Relaxed crystal structures

BaBeF4 (I41/amd), relaxed in r2SCAN+rVV10:
{"group": "I4_1/amd", "origin": 2, "cell": {"a": 7.54, "c": 6.624}, "sites": [["Ba", "4a", 0, 0.75, 0.125], ["Be", "4b", 0, 0.25, 0.375], ["F", "16h", 0, 0.0852, 0.2327]]}

Ba(BF4)F (P3), relaxed in r2SCAN+rVV10:
{"group": "P3", "cell": {"a": 4.639, "c": 5.045}, "sites": [["Ba", "1a", 0, 0, 0], ["F", "1b", "1/3", "2/3", 0.9873], ["B", "1c", "2/3", "1/3", 0.5484], ["F", "1c", "2/3", "1/3", 0.8315], ["F", "3d", 0.9272, 0.2905, 0.4632]]}

BaMg2F6 (Fm-3m), relaxed in r2SCAN+rVV10:
{"group": "Fm-3m", "cell": {"a": 7.91}, "sites": [["Ba", "4a", 0, 0, 0], ["Mg", "8c", 0.25, 0.25, 0.25], ["F", "24d", 0, 0.25, 0.25]]}

BaMg2F6 (P4/mmm), relaxed in r2SCAN+rVV10:
{"group": "P4/mmm", "cell": {"a": 5.601, "c": 4.037}, "sites": [["Ba", "1a", 0, 0, 0], ["Mg", "2e", 0, 0.5, 0.5], ["F", "2f", 0, 0.5, 0], ["F", "4k", 0.2346, 0.2346, 0.5]]}

BaMg2F6 (P4/mmm), relaxed in r2SCAN+rVV10:
{"group": "P4/mmm", "cell": {"a": 3.936, "c": 8.283}, "sites": [["Ba", "1a", 0, 0, 0], ["Mg", "2h", 0.5, 0.5, 0.2758], ["F", "1c", 0.5, 0.5, 0], ["F", "1d", 0.5, 0.5, 0.5], ["F", "4i", 0, 0.5, 0.2278]]}
